Relaxed point defects in ZrTa5C6 (C2/m)

Each is one defect in a periodic cell, named by the atoms that it adds and removes. Nearby atoms may have rearranged, and its site needn't be the most stable one. Unless it was free, the lattice is the bulk crystal's, which may come from another functional.

As in place of one C atom (AsC35Ta30Zr6), relaxed in r2SCAN:
72
Lattice="3.6807 0 -10.3844 10.1026 -4.7716 -5.1842 -20.2051 0 10.3685" pbc="T T T"
C 8.312 -4.765 -11.687
Zr 6.441 -4.763 -10.398
Ta 9.192 -3.182 -10.383
C 4.568 -4.767 -9.081
C 10.082 -4.771 -9.068
C 1.828 -3.119 -9.113
C 7.362 -3.148 -9.061
C 4.614 -1.612 -9.078
C 1.777 -0.05 -9.137
Ta 2.691 -4.571 -7.882
Ta 8.276 -4.746 -7.792
Ta -0.002 -3.18 -7.769
Ta 5.504 -3.172 -7.795
Ta 2.787 -1.584 -7.804
Ta -0.005 -0.039 -7.775
C 0.964 -4.767 -6.482
C 6.464 -4.766 -6.52
C -1.839 -3.158 -6.516
C 3.665 -3.145 -6.51
C 0.911 -1.618 -6.514
Zr -0.921 -4.764 -5.193
Ta -3.667 -3.183 -5.224
Ta 1.835 -3.165 -5.198
Ta 7.342 -3.17 -5.244
Ta -6.435 -1.595 -5.185
Ta -0.93 -1.588 -5.172
Ta 4.57 -1.594 -5.181
Zr 4.658 -4.665 -5.103
C -2.789 -4.769 -3.889
C 2.725 -4.762 -3.864
C -5.487 -3.155 -3.883
C 0.028 -3.15 -3.865
C -8.238 -1.623 -3.876
C -2.677 -1.615 -3.913
C 2.772 -1.617 -3.852
C 5.547 -3.126 -3.83
Ta -7.462 -3.373 -2.733
Ta -4.397 -1.567 -2.716
Ta 0.914 -4.771 -2.578
Ta -1.823 -3.2 -2.606
Ta 3.661 -3.188 -2.576
Ta -10.083 -1.573 -2.62
Ta 0.935 -1.577 -2.608
As -6.458 -1.64 -1.353
C -6.395 -4.768 -1.316
C -0.888 -4.766 -1.307
C -9.198 -3.166 -1.323
C -3.685 -3.162 -1.347
C 1.821 -3.144 -1.323
C -11.953 -1.623 -1.322
C -0.927 -1.62 -1.349
Ta 0.011 -3.174 -0.024
Ta -13.774 -1.591 0.014
Ta -2.745 -1.604 0.022
Zr 0.005 -0.011 -0.025
Ta -5.415 -3.309 0.144
Ta -8.405 -1.578 0.173
C -7.329 -3.157 1.336
C -4.589 -1.621 1.325
C -10.147 -1.61 1.351
Ta -9.196 -3.19 2.605
Ta -11.912 -1.583 2.571
Ta -6.42 -1.588 2.602
Ta -14.703 -0.012 2.58
C -11.038 -3.154 3.861
C -13.795 -1.616 3.852
C -8.282 -1.618 3.868
Zr -18.355 -0.002 5.179
Zr -12.854 -0.015 5.16
C -14.691 -0.048 6.531
Ta -16.535 -0.007 7.792
C -18.332 -0.006 9.063
